Relaxed point defects in Fe2O3 (R-3c)

Each is one defect in a periodic cell, named by the atoms that it adds and removes. Nearby atoms may have rearranged, and its site needn't be the most stable one. Unless it was free, the lattice is the bulk crystal's, which may come from another functional.

One interstitial H atom (Fe8HO12, net moment 1 μB), relaxed in r2SCAN+U with the lattice free:
21
Lattice="5.0894 0.0341 -0.0771 2.5156 -4.3822 0.0108 -4.9705 -2.8632 -9.2021" pbc="T T T"
Fe -2.308 -4.254 -9.023
O -1.438 -5.672 -8.07
O 1.025 -4.336 -8.058
O -1.761 -2.651 -8.078
H 1.494 -4.722 -7.288
Fe 0.037 -2.759 -7.181
Fe -0.212 -5.924 -6.505
O 1.676 -5.88 -5.789
O -0.849 -4.296 -5.661
O 1.518 -2.936 -5.674
Fe 2.517 -4.394 -4.847
Fe -0.048 -2.967 -4.298
O 3.305 -3.017 -3.458
O 0.946 -4.388 -3.39
O 0.742 -1.348 -3.448
Fe 2.518 -1.437 -2.657
Fe 2.513 -4.363 -1.981
O 4.302 -4.47 -1.192
O 4.156 -1.406 -1.167
O 1.765 -2.771 -1.139
Fe 5.105 -2.922 -0.308
